Relaxed structures from a DFT study of a vacancy of O at the 180° domain wall on (010) in polar orthorhombic (Pca21) Hf0.5Zr0.5O2

They can include metastable forms and reference structures, such as a clean host or a free molecule. Learned potentials proposed many of the starting structures, and made any amorphous part.

The defect with the wall at one place (Hf28O111Zr28), relaxed in r2SCAN+rVV10:
167
Lattice="5.0325 5.3034 0 -5.0325 5.3034 0 0.0008 0.0001 35.5588" pbc="T T T"
O -1.262 1.386 0.216
O -3.794 6.573 0.218
O 1.239 6.573 0.218
O -1.262 6.69 0.216
Hf 0.019 2.832 1.174
Zr -2.499 5.125 1.178
Zr 2.534 5.125 1.178
Hf 0.019 8.135 1.174
O 1.882 3.308 2.14
O 1.882 8.611 2.14
O -0.625 4.595 2.169
O -0.625 9.898 2.169
O -0.613 1.942 2.903
O -3.141 5.962 2.928
O 1.891 5.962 2.928
O -0.613 7.245 2.903
Hf 0.047 0.17 3.896
Hf 0.047 5.474 3.896
Zr -2.469 7.78 3.889
Zr 2.563 7.78 3.889
O -1.204 3.879 4.879
O -3.735 4.066 4.877
O 1.298 4.066 4.877
O -1.204 9.182 4.879
O 1.298 1.414 5.275
O -1.204 6.531 5.273
O 3.828 6.531 5.273
O 1.298 6.717 5.275
Hf 0.049 2.821 6.257
Zr -2.467 5.127 6.263
Zr 2.566 5.127 6.263
Hf 0.049 8.124 6.258
O -3.136 3.307 7.224
O 1.896 3.307 7.224
O -0.609 4.591 7.25
O -0.609 9.895 7.249
O -0.618 1.939 7.984
O -3.144 5.956 8.012
O 1.888 5.956 8.012
O -0.618 7.242 7.983
Hf 0.027 0.174 8.98
Hf 0.027 5.477 8.98
Zr -2.491 7.772 8.974
Zr 2.542 7.772 8.974
O 1.248 3.915 9.933
O -1.252 4.031 9.938
O 3.78 4.031 9.936
O 1.248 9.217 9.932
O 1.276 1.379 10.364
O -1.225 6.567 10.366
O 3.808 6.567 10.367
O 1.276 6.681 10.363
Hf -0.003 2.825 11.322
Zr -2.518 5.119 11.327
Zr 2.515 5.119 11.326
Hf -0.003 8.127 11.321
O -1.862 3.303 12.292
O 0.647 4.585 12.32
O -1.863 8.604 12.287
O 0.642 9.891 12.316
O 0.635 7.236 13.048
O 0.632 1.936 13.052
O -1.874 5.954 13.074
O 3.163 5.956 13.075
Hf -0.026 0.163 14.042
Hf -0.028 5.467 14.045
Zr -2.546 7.78 14.037
Zr 2.488 7.772 14.037
O 1.223 3.869 15.043
O -1.272 4.061 15.04
O 3.759 4.067 15.021
O 1.227 9.171 15.025
O -1.275 1.415 15.424
O -3.808 6.522 15.425
O 1.223 6.515 15.423
O -1.276 6.719 15.405
Hf -0.022 2.805 16.413
Zr -2.539 5.124 16.409
Zr 2.502 5.124 16.422
Hf -0.029 8.113 16.406
O -1.838 3.324 17.407
O -1.853 8.615 17.368
O 0.664 9.873 17.406
O 0.674 4.553 17.453
O 0.64 1.908 18.141
O -1.818 5.983 18.112
O 3.167 5.978 18.147
O 0.656 7.23 18.12
Hf 0.007 0.137 19.131
Hf -0.041 5.469 19.111
Zr -2.576 7.781 19.115
Zr 2.505 7.769 19.12
O -1.296 4.096 20.119
O 3.739 4.075 20.124
O 1.211 9.181 20.115
O 1.209 3.816 20.167
O -1.207 1.416 20.502
O 1.209 6.514 20.501
O -1.37 6.737 20.53
Hf -0.079 2.864 21.53
Zr 2.489 5.127 21.504
Zr -2.577 5.175 21.473
Hf -0.048 8.135 21.492
O -1.898 3.335 22.477
O 0.653 4.595 22.532
O -1.845 8.653 22.504
O 0.617 9.911 22.48
O 0.674 1.909 23.154
O -1.864 5.987 23.228
O 3.169 5.998 23.219
O 0.631 7.249 23.201
Hf -0.053 0.169 24.205
Hf -0.055 5.485 24.217
Zr -2.559 7.789 24.207
Zr 2.457 7.797 24.209
O 1.198 3.87 25.212
O -1.304 4.09 25.211
O 3.73 4.091 25.214
O 1.194 9.185 25.205
O -1.3 1.439 25.579
O -3.836 6.526 25.573
O 1.199 6.531 25.586
O -1.304 6.744 25.596
Hf -0.05 2.824 26.582
Zr -2.568 5.146 26.589
Zr 2.465 5.143 26.589
Hf -0.048 8.132 26.587
O -1.865 3.336 27.572
O 0.643 4.581 27.601
O -1.86 8.642 27.578
O 0.645 9.885 27.6
O 0.648 1.927 28.28
O -1.86 5.987 28.311
O 3.174 5.989 28.307
O 0.645 7.232 28.284
Hf -0.044 0.173 29.302
Hf -0.044 5.476 29.302
Zr -2.56 7.792 29.296
Zr 2.472 7.793 29.294
O 1.205 3.877 30.294
O -1.296 4.082 30.292
O 3.736 4.083 30.293
O 1.205 9.181 30.294
O -1.296 1.429 30.676
O -3.828 6.531 30.676
O 1.206 6.531 30.676
O -1.296 6.732 30.678
Hf -0.046 2.826 31.669
Zr -2.563 5.136 31.675
Zr 2.469 5.136 31.675
Hf -0.046 8.13 31.669
O -1.887 3.316 32.637
O 3.146 3.316 32.637
O 0.618 4.596 32.663
O 0.618 9.9 32.663
O 0.632 1.944 33.392
O -1.875 5.965 33.421
O 3.158 5.965 33.42
O 0.632 7.247 33.392
Hf -0.014 0.181 34.391
Hf -0.015 5.485 34.391
Zr -2.529 7.779 34.385
Zr 2.504 7.779 34.385
O -1.234 3.922 35.344
O -3.766 4.038 35.348
O 1.267 4.038 35.348
O -1.234 9.226 35.344

The defect with the wall at one place (Hf28O111Zr28), relaxed in r2SCAN+rVV10:
167
Lattice="5.0325 5.3034 0 -5.0325 5.3034 0 0.0008 0.0001 35.5588" pbc="T T T"
O -1.212 1.39 0.212
O -3.744 6.578 0.216
O 1.288 6.578 0.216
O -1.212 6.693 0.212
Hf 0.068 2.836 1.171
Zr -2.451 5.131 1.177
Zr 2.582 5.131 1.176
Hf 0.067 8.14 1.171
O -3.107 3.317 2.141
O 1.929 3.315 2.136
O -0.58 4.599 2.169
O -0.58 9.904 2.166
O -0.567 1.949 2.898
O -3.096 5.969 2.925
O 1.934 5.972 2.922
O -0.57 7.253 2.898
Hf 0.093 0.174 3.893
Hf 0.092 5.484 3.892
Zr -2.425 7.79 3.885
Zr 2.61 7.789 3.888
O -1.164 3.889 4.888
O -3.689 4.081 4.891
O 1.339 4.08 4.871
O -1.162 9.185 4.877
O -1.16 1.229 5.257
O 1.341 1.427 5.274
O -1.162 6.533 5.269
O 1.343 6.735 5.273
Hf 0.088 2.83 6.252
Zr -2.429 5.149 6.269
Zr 2.608 5.139 6.263
Hf 0.084 8.127 6.263
O 1.902 3.337 7.227
O -3.13 3.344 7.267
O -0.603 4.579 7.282
O -0.589 9.891 7.257
O -0.615 1.924 7.943
O -3.115 5.995 8.014
O 1.922 5.976 7.999
O -0.571 7.224 7.962
Hf 0.11 0.175 8.966
Hf 0.081 5.488 8.974
Zr -2.454 7.814 8.977
Zr 2.623 7.793 8.958
O -1.146 3.863 9.969
O -3.682 4.13 10.004
O 1.35 4.072 9.97
O -1.144 9.186 9.976
O -1.213 6.535 10.345
O -1.064 1.223 10.377
O 1.357 6.74 10.35
Hf 0.116 2.801 11.327
Zr 2.629 5.125 11.35
Hf 0.093 8.13 11.348
Zr -2.393 5.11 11.37
O -3.12 3.312 12.348
O 1.947 3.294 12.302
O -0.546 4.567 12.351
O -0.6 9.86 12.382
O -0.58 1.921 13.048
O -3.133 5.988 13.048
O -0.582 7.21 13.04
O 1.936 5.961 13.075
Hf 0.105 0.167 14.065
Hf 0.117 5.463 14.064
Zr -2.401 7.785 14.051
Zr 2.631 7.779 14.057
O -1.137 3.865 15.058
O -3.669 4.083 15.061
O 1.367 4.073 15.054
O -1.138 9.165 15.066
O -1.138 1.211 15.441
O -1.14 6.515 15.428
O -3.667 6.731 15.43
O 1.362 6.727 15.434
Hf 0.11 2.812 16.433
Zr -2.405 5.134 16.439
Zr 2.627 5.129 16.442
Hf 0.112 8.117 16.434
O -3.108 3.325 17.423
O 1.922 3.325 17.424
O -0.58 4.57 17.448
O -0.583 9.872 17.453
O -0.584 1.919 18.134
O -0.586 7.221 18.131
O -3.113 5.978 18.158
O 1.921 5.978 18.16
Zr -2.41 7.784 19.146
Zr 2.623 7.784 19.145
Hf 0.105 0.164 19.152
Hf 0.105 5.467 19.151
O -1.143 3.87 20.143
O -3.674 4.075 20.142
O 1.358 4.075 20.142
O -1.144 9.173 20.145
O -1.144 1.221 20.527
O -1.144 6.524 20.525
O -3.675 6.725 20.527
O 1.357 6.724 20.526
Hf 0.108 2.82 21.519
Zr -2.408 5.13 21.526
Zr 2.624 5.13 21.526
Hf 0.108 8.124 21.519
O -3.083 3.31 22.486
O 1.948 3.311 22.487
O -0.556 4.592 22.512
O -0.556 9.895 22.512
O -0.57 1.94 23.242
O -0.57 7.243 23.241
O -3.095 5.961 23.27
O 1.937 5.961 23.27
Hf 0.077 0.178 24.24
Hf 0.077 5.482 24.241
Zr -2.441 7.777 24.236
Zr 2.591 7.776 24.236
O 1.296 3.921 25.194
O -1.205 4.036 25.197
O 3.828 4.036 25.197
O 1.296 9.224 25.194
O -1.177 1.269 25.628
O -1.177 6.572 25.628
O -3.709 6.689 25.624
O 1.324 6.689 25.624
Hf 0.043 2.832 26.582
Zr -2.472 5.125 26.588
Zr 2.561 5.125 26.588
Hf 0.043 8.135 26.582
O -1.82 3.309 27.549
O -1.82 8.613 27.549
O -4.346 4.596 27.577
O 0.687 4.596 27.577
O 0.675 1.944 28.311
O -1.829 5.964 28.337
O 3.203 5.964 28.337
O 0.675 7.247 28.311
Hf 0.016 0.174 29.304
Hf 0.016 5.477 29.304
Zr -2.501 7.784 29.298
Zr 2.532 7.784 29.298
O 1.267 3.884 30.287
O -1.235 4.071 30.285
O 3.797 4.071 30.285
O 1.267 9.187 30.287
O -1.234 1.419 30.683
O -3.765 6.536 30.682
O 1.267 6.536 30.682
O -1.234 6.722 30.683
Hf 0.014 2.827 31.666
Zr -2.502 5.133 31.672
Zr 2.53 5.133 31.672
Hf 0.014 8.131 31.666
O -1.832 3.314 32.632
O -1.832 8.617 32.632
O -4.361 4.599 32.657
O 0.671 4.599 32.657
O 0.682 1.947 33.392
O -1.825 5.964 33.42
O 3.208 5.965 33.42
O 0.682 7.251 33.392
Hf 0.037 0.184 34.388
Hf 0.037 5.487 34.388
Zr -2.478 7.782 34.383
Zr 2.555 7.782 34.383
O -1.184 3.926 35.342
O -3.715 4.042 35.345
O 1.317 4.042 35.344
O -1.184 9.229 35.341

The defect with the wall at one place (Hf28O111Zr28), relaxed in r2SCAN+rVV10:
167
Lattice="5.0325 5.3034 0 -5.0325 5.3034 0 0.0008 0.0001 35.5588" pbc="T T T"
O -1.257 1.382 0.216
O -3.788 6.569 0.219
O 1.244 6.569 0.219
O -1.257 6.685 0.216
Hf 0.024 2.828 1.175
Zr -2.494 5.121 1.179
Zr 2.539 5.121 1.18
Hf 0.025 8.131 1.175
O 1.888 3.304 2.141
O 1.888 8.607 2.14
O -0.62 4.591 2.169
O -0.619 9.894 2.169
O -0.608 1.938 2.903
O -3.136 5.958 2.928
O 1.896 5.958 2.929
O -0.607 7.241 2.903
Hf 0.052 0.166 3.897
Hf 0.052 5.47 3.897
Zr -2.464 7.776 3.89
Zr 2.568 7.777 3.89
O -1.199 3.875 4.88
O -3.729 4.062 4.877
O 1.303 4.062 4.879
O -1.199 9.179 4.879
O 1.302 1.41 5.276
O -1.2 6.526 5.274
O 3.833 6.528 5.274
O 1.302 6.713 5.276
Hf 0.053 2.817 6.259
Zr -2.463 5.123 6.265
Zr 2.571 5.123 6.264
Hf 0.054 8.12 6.258
O -3.13 3.301 7.223
O 1.899 3.305 7.227
O -0.601 9.894 7.246
O -0.606 4.586 7.252
O -0.614 1.935 7.985
O -3.139 5.954 8.014
O 1.893 5.951 8.014
O -0.613 7.239 7.981
Hf 0.032 0.171 8.979
Hf 0.033 5.472 8.98
Zr -2.486 7.771 8.977
Zr 2.544 7.765 8.976
O 1.25 3.913 9.943
O -1.244 4.019 9.945
O 3.787 4.03 9.924
O 1.254 9.212 9.925
O 1.28 1.377 10.371
O -1.223 6.557 10.354
O 3.813 6.564 10.373
O 1.278 6.676 10.369
Hf 0 2.816 11.326
Zr -2.515 5.112 11.321
Zr 2.524 5.113 11.333
Hf -0.007 8.124 11.319
O -1.861 3.301 12.298
O 0.651 4.572 12.344
O -1.876 8.592 12.255
O 0.642 9.89 12.297
O 0.613 1.924 13.078
O -1.849 5.962 13.052
O 3.135 5.959 13.085
O 0.623 7.248 13.059
Hf 0.004 0.141 14.045
Hf -0.042 5.472 14.027
Zr -2.575 7.773 14.031
Zr 2.503 7.764 14.037
O -1.294 4.086 15.026
O 3.742 4.065 15.03
O 1.214 9.189 15.023
O 1.211 3.825 15.072
O -1.205 1.408 15.422
O 1.212 6.52 15.421
O -1.366 6.73 15.448
Hf -0.073 2.863 16.437
Zr 2.494 5.125 16.414
Zr -2.574 5.172 16.385
Hf -0.045 8.135 16.403
O -1.896 3.332 17.387
O 0.653 4.595 17.439
O -1.846 8.65 17.412
O 0.617 9.91 17.389
O 0.672 1.91 18.066
O -1.866 5.984 18.142
O 3.166 5.994 18.133
O 0.628 7.25 18.114
Hf -0.053 0.168 19.116
Hf -0.055 5.483 19.127
Zr -2.558 7.787 19.118
Zr 2.458 7.796 19.12
O 1.199 3.869 20.122
O -1.303 4.089 20.122
O 3.731 4.09 20.125
O 1.195 9.184 20.115
O -1.299 1.438 20.489
O -3.835 6.525 20.483
O 1.2 6.529 20.497
O -1.303 6.743 20.506
Hf -0.048 2.822 21.493
Zr -2.567 5.145 21.5
Zr 2.466 5.142 21.5
Hf -0.047 8.13 21.498
O -1.86 3.337 22.485
O 0.648 4.577 22.514
O -1.855 8.642 22.491
O 0.649 9.882 22.513
O 0.651 1.924 23.188
O -1.857 5.987 23.219
O 3.177 5.989 23.215
O 0.648 7.229 23.192
Hf -0.046 0.171 24.212
Hf -0.046 5.473 24.212
Zr -2.562 7.793 24.206
Zr 2.47 7.794 24.205
O 1.203 3.87 25.212
O -1.298 4.088 25.211
O 3.734 4.089 25.212
O 1.203 9.174 25.212
O -1.297 1.436 25.582
O -3.829 6.522 25.582
O 1.205 6.522 25.582
O -1.297 6.739 25.584
Hf -0.044 2.82 26.585
Zr -2.562 5.14 26.591
Zr 2.471 5.14 26.591
Hf -0.044 8.124 26.585
O -1.856 3.332 27.575
O 0.65 4.575 27.602
O -1.856 8.635 27.575
O 0.65 9.879 27.602
O 0.653 1.923 28.282
O -1.852 5.983 28.309
O 3.181 5.984 28.309
O 0.653 7.226 28.282
Hf -0.038 0.168 29.303
Hf -0.038 5.471 29.303
Zr -2.555 7.788 29.296
Zr 2.478 7.788 29.296
O 1.211 3.873 30.294
O -1.291 4.078 30.293
O 3.742 4.078 30.293
O 1.211 9.176 30.294
O -1.29 1.424 30.677
O -3.821 6.527 30.676
O 1.211 6.527 30.676
O -1.29 6.727 30.677
Hf -0.04 2.822 31.671
Zr -2.557 5.132 31.676
Zr 2.475 5.132 31.676
Hf -0.04 8.125 31.671
O -1.881 3.311 32.638
O -1.881 8.615 32.638
O 0.624 4.592 32.663
O 0.624 9.896 32.663
O 0.638 1.939 33.392
O -1.869 5.961 33.421
O 3.164 5.961 33.421
O 0.638 7.243 33.392
Hf -0.009 0.177 34.392
Hf -0.009 5.48 34.392
Zr -2.523 7.775 34.386
Zr 2.509 7.775 34.386
O -1.228 3.918 35.345
O -3.76 4.034 35.348
O 1.272 4.034 35.349
O -1.228 9.221 35.345

The defect with the wall at one place (Hf28O111Zr28), relaxed in r2SCAN+rVV10:
167
Lattice="5.0325 5.3034 0 -5.0325 5.3034 0 0.0008 0.0001 35.5588" pbc="T T T"
O -1.261 1.384 0.216
O -3.793 6.572 0.219
O 1.24 6.572 0.219
O -1.261 6.687 0.216
Hf 0.019 2.83 1.175
Zr -2.499 5.125 1.181
Zr 2.533 5.125 1.181
Hf 0.019 8.134 1.175
O 1.878 3.31 2.144
O 1.878 8.613 2.144
O -0.629 4.593 2.172
O -0.629 9.896 2.172
O -0.617 1.941 2.902
O -3.145 5.963 2.928
O 1.887 5.964 2.927
O -0.617 7.245 2.902
Hf 0.046 0.17 3.897
Hf 0.046 5.474 3.897
Zr -2.47 7.783 3.891
Zr 2.562 7.783 3.891
O -1.207 3.875 4.888
O -3.737 4.074 4.887
O 1.295 4.074 4.886
O -1.206 9.179 4.887
O 1.294 1.424 5.272
O -1.207 6.525 5.271
O 3.825 6.525 5.271
O 1.294 6.728 5.272
Hf 0.041 2.818 6.263
Zr -2.474 5.134 6.271
Zr 2.558 5.134 6.27
Hf 0.041 8.122 6.264
O 1.861 3.326 7.249
O -0.646 4.576 7.279
O 1.858 8.631 7.254
O -0.646 9.88 7.278
O -0.646 1.924 7.966
O -3.174 5.978 7.994
O 1.857 5.981 7.991
O -0.647 7.228 7.967
Hf 0.04 0.164 8.983
Hf 0.039 5.472 8.983
Zr -2.478 7.786 8.976
Zr 2.557 7.784 8.977
O -1.212 3.878 9.974
O -3.739 4.073 9.976
O 1.292 4.075 9.96
O -1.21 9.176 9.97
O 1.293 1.416 10.362
O -1.21 6.528 10.361
O 3.824 6.527 10.351
O 1.295 6.722 10.363
Hf 0.043 2.825 11.343
Zr -2.474 5.134 11.357
Zr 2.564 5.127 11.355
Hf 0.043 8.125 11.351
O -3.136 3.307 12.321
O 1.883 3.312 12.293
O -0.614 4.593 12.341
O -0.603 9.898 12.331
O -0.635 1.939 13.062
O 1.89 5.946 13.118
O -3.148 5.96 13.122
O -0.603 7.233 13.076
Hf 0.031 0.185 14.07
Hf 0.007 5.493 14.062
Zr -2.525 7.783 14.06
Zr 2.54 7.778 14.059
O 1.24 3.879 15.043
O -1.256 4.042 15.018
O 3.771 4.045 15.031
O 1.244 9.233 15.023
O -1.166 1.272 15.471
O -1.31 6.586 15.458
O 1.262 6.683 15.455
Hf -0.004 2.832 16.397
Zr -2.517 5.116 16.422
Zr 2.513 5.122 16.419
Hf -0.02 8.145 16.405
O -1.881 3.291 17.369
O 0.64 4.601 17.407
O -1.865 8.622 17.385
O 0.63 9.895 17.399
O 0.663 1.914 18.085
O 0.615 7.251 18.137
O -1.872 5.957 18.169
O 3.153 5.963 18.162
Hf -0.039 0.166 19.125
Hf -0.034 5.473 19.128
Zr -2.546 7.775 19.123
Zr 2.471 7.784 19.121
O 1.214 3.866 20.115
O -1.287 4.073 20.118
O 3.746 4.073 20.12
O 1.212 9.18 20.119
O -1.284 1.426 20.497
O -3.819 6.524 20.491
O 1.216 6.523 20.503
O -1.286 6.727 20.512
Hf -0.034 2.817 21.492
Zr -2.55 5.135 21.5
Zr 2.483 5.133 21.5
Hf -0.033 8.121 21.497
O -1.848 3.33 22.485
O 0.659 4.572 22.511
O -1.846 8.633 22.488
O 0.659 9.877 22.513
O 0.658 1.92 23.191
O -1.85 5.979 23.221
O 3.184 5.981 23.218
O 0.656 7.224 23.195
Hf -0.036 0.165 24.212
Hf -0.037 5.468 24.212
Zr -2.554 7.787 24.206
Zr 2.479 7.788 24.206
O 1.211 3.866 25.211
O -1.29 4.083 25.211
O 3.743 4.083 25.211
O 1.211 9.169 25.212
O -1.289 1.431 25.583
O -3.821 6.518 25.583
O 1.212 6.518 25.583
O -1.289 6.734 25.584
Hf -0.037 2.817 26.584
Zr -2.554 5.135 26.591
Zr 2.478 5.135 26.591
Hf -0.037 8.12 26.584
O -1.85 3.328 27.575
O 0.655 4.573 27.602
O -1.85 8.632 27.575
O 0.655 9.876 27.602
O 0.658 1.92 28.282
O -1.848 5.981 28.309
O 3.185 5.981 28.309
O 0.657 7.223 28.282
Hf -0.035 0.166 29.303
Hf -0.035 5.469 29.302
Zr -2.552 7.786 29.296
Zr 2.48 7.786 29.296
O 1.213 3.871 30.295
O -1.289 4.077 30.293
O 3.743 4.077 30.293
O 1.213 9.175 30.295
O -1.288 1.423 30.677
O -3.819 6.526 30.676
O 1.213 6.526 30.676
O -1.288 6.726 30.677
Hf -0.04 2.822 31.67
Zr -2.556 5.131 31.677
Zr 2.476 5.131 31.677
Hf -0.04 8.125 31.67
O -1.881 3.311 32.638
O -1.881 8.615 32.638
O 0.623 4.593 32.663
O 0.623 9.896 32.663
O 0.636 1.94 33.392
O -1.871 5.962 33.421
O 3.162 5.962 33.421
O 0.636 7.244 33.392
Hf -0.012 0.178 34.392
Hf -0.012 5.482 34.392
Zr -2.527 7.777 34.386
Zr 2.506 7.777 34.386
O -1.232 3.92 35.346
O -3.764 4.036 35.349
O 1.268 4.036 35.349
O -1.232 9.224 35.346

The defect with the wall at one place (Hf28O111Zr28), relaxed in r2SCAN+rVV10:
167
Lattice="5.0325 5.3034 0 -5.0325 5.3034 0 0.0008 0.0001 35.5588" pbc="T T T"
O -1.207 1.386 0.211
O -3.739 6.574 0.215
O 1.293 6.574 0.215
O -1.207 6.689 0.211
Hf 0.072 2.832 1.17
Zr -2.446 5.128 1.176
Zr 2.587 5.128 1.176
Hf 0.072 8.136 1.17
O -3.102 3.313 2.139
O 1.931 3.313 2.14
O -0.576 4.596 2.168
O -0.576 9.899 2.168
O -0.565 1.945 2.897
O -3.092 5.967 2.923
O 1.94 5.967 2.923
O -0.565 7.248 2.897
Hf 0.097 0.174 3.892
Hf 0.097 5.478 3.892
Zr -2.418 7.787 3.886
Zr 2.614 7.787 3.886
O -1.156 3.879 4.885
O -3.686 4.079 4.883
O 1.346 4.08 4.883
O -1.156 9.183 4.883
O -1.156 1.225 5.266
O 1.345 1.43 5.268
O -1.156 6.528 5.266
O 1.345 6.734 5.267
Hf 0.091 2.823 6.259
Zr -2.424 5.14 6.266
Zr 2.608 5.141 6.266
Hf 0.091 8.127 6.259
O 1.907 3.334 7.248
O -3.129 3.336 7.252
O -0.601 4.578 7.279
O -0.6 9.883 7.276
O -0.598 1.929 7.96
O -3.126 5.985 7.988
O 1.904 5.989 7.985
O -0.601 7.232 7.959
Hf 0.091 0.168 8.978
Hf 0.09 5.478 8.976
Zr -2.427 7.794 8.971
Zr 2.609 7.793 8.973
O -1.163 3.88 9.981
O -3.688 4.088 9.983
O 1.34 4.087 9.964
O -1.16 9.176 9.97
O -1.159 1.223 10.34
O 1.343 1.432 10.355
O -1.16 6.527 10.352
O 1.345 6.74 10.355
Hf 0.09 2.829 11.342
Zr -2.427 5.149 11.359
Zr 2.61 5.139 11.353
Hf 0.086 8.125 11.353
O 1.904 3.335 12.316
O -0.588 9.89 12.346
O -3.129 3.342 12.355
O -0.601 4.579 12.369
O -0.616 1.923 13.033
O -3.117 5.993 13.103
O 1.919 5.976 13.086
O -0.574 7.222 13.051
Zr 2.619 7.792 14.047
Hf 0.105 0.175 14.055
Hf 0.078 5.487 14.064
Zr -2.457 7.81 14.066
O -1.148 3.868 15.05
O -3.684 4.122 15.083
O 1.347 4.067 15.051
O -1.147 9.189 15.057
O -1.216 6.541 15.439
O 1.354 6.73 15.442
O -1.067 1.229 15.469
Hf 0.115 2.807 16.412
Zr 2.631 5.119 16.433
Hf 0.093 8.132 16.431
Zr -2.395 5.102 16.455
O -3.088 3.289 17.405
O 1.978 3.271 17.361
O -0.515 4.587 17.41
O -0.566 9.88 17.437
O -0.56 1.939 18.157
O 1.957 5.937 18.187
O -3.11 5.963 18.165
O -0.562 7.23 18.151
Zr -2.432 7.769 19.14
Zr 2.6 7.766 19.146
Hf 0.077 0.177 19.154
Hf 0.091 5.473 19.151
O 1.304 3.91 20.097
O -1.198 4.03 20.103
O 1.303 9.217 20.105
O -1.199 9.333 20.111
O -1.169 1.262 20.544
O -1.171 6.566 20.533
O -3.699 6.68 20.531
O 1.331 6.679 20.532
Hf 0.052 2.823 21.49
Zr -2.464 5.118 21.495
Zr 2.569 5.116 21.5
Hf 0.05 8.127 21.49
O -1.808 3.304 22.459
O -4.335 4.587 22.489
O 0.697 4.587 22.486
O -1.809 8.606 22.462
O 0.684 1.935 23.218
O -1.819 5.958 23.243
O 3.212 5.957 23.245
O 0.685 7.238 23.217
Hf 0.021 0.165 24.213
Hf 0.021 5.469 24.212
Zr -2.496 7.777 24.207
Zr 2.537 7.778 24.206
O 1.272 3.871 25.203
O -1.229 4.07 25.202
O 3.804 4.069 25.203
O 1.273 9.173 25.204
O -1.228 1.42 25.588
O -3.759 6.52 25.587
O 1.273 6.52 25.587
O -1.228 6.723 25.588
Hf 0.024 2.815 26.579
Zr -2.493 5.13 26.586
Zr 2.539 5.13 26.586
Hf 0.024 8.118 26.579
O -1.794 3.324 27.569
O -4.321 4.572 27.595
O 0.711 4.572 27.595
O -1.794 8.627 27.568
O 0.711 1.92 28.281
O -1.795 5.977 28.308
O 3.237 5.977 28.308
O 0.711 7.223 28.282
Hf 0.022 0.165 29.298
Hf 0.022 5.468 29.298
Zr -2.495 7.784 29.292
Zr 2.537 7.784 29.292
O 1.27 3.871 30.29
O -1.232 4.075 30.288
O 3.8 4.075 30.288
O 1.269 9.175 30.29
O -1.232 1.421 30.674
O -3.763 6.525 30.673
O 1.269 6.526 30.673
O -1.232 6.725 30.674
Hf 0.016 2.822 31.665
Zr -2.5 5.13 31.672
Zr 2.532 5.13 31.672
Hf 0.016 8.125 31.665
O -1.826 3.311 32.633
O -1.826 8.615 32.633
O -4.354 4.593 32.658
O 0.678 4.593 32.658
O 0.691 1.941 33.388
O -1.817 5.962 33.417
O 3.216 5.962 33.417
O 0.691 7.245 33.388
Hf 0.042 0.18 34.387
Hf 0.042 5.483 34.387
Zr -2.472 7.778 34.382
Zr 2.56 7.778 34.382
O -1.179 3.922 35.342
O -3.71 4.038 35.345
O 1.323 4.038 35.345
O -1.179 9.225 35.341
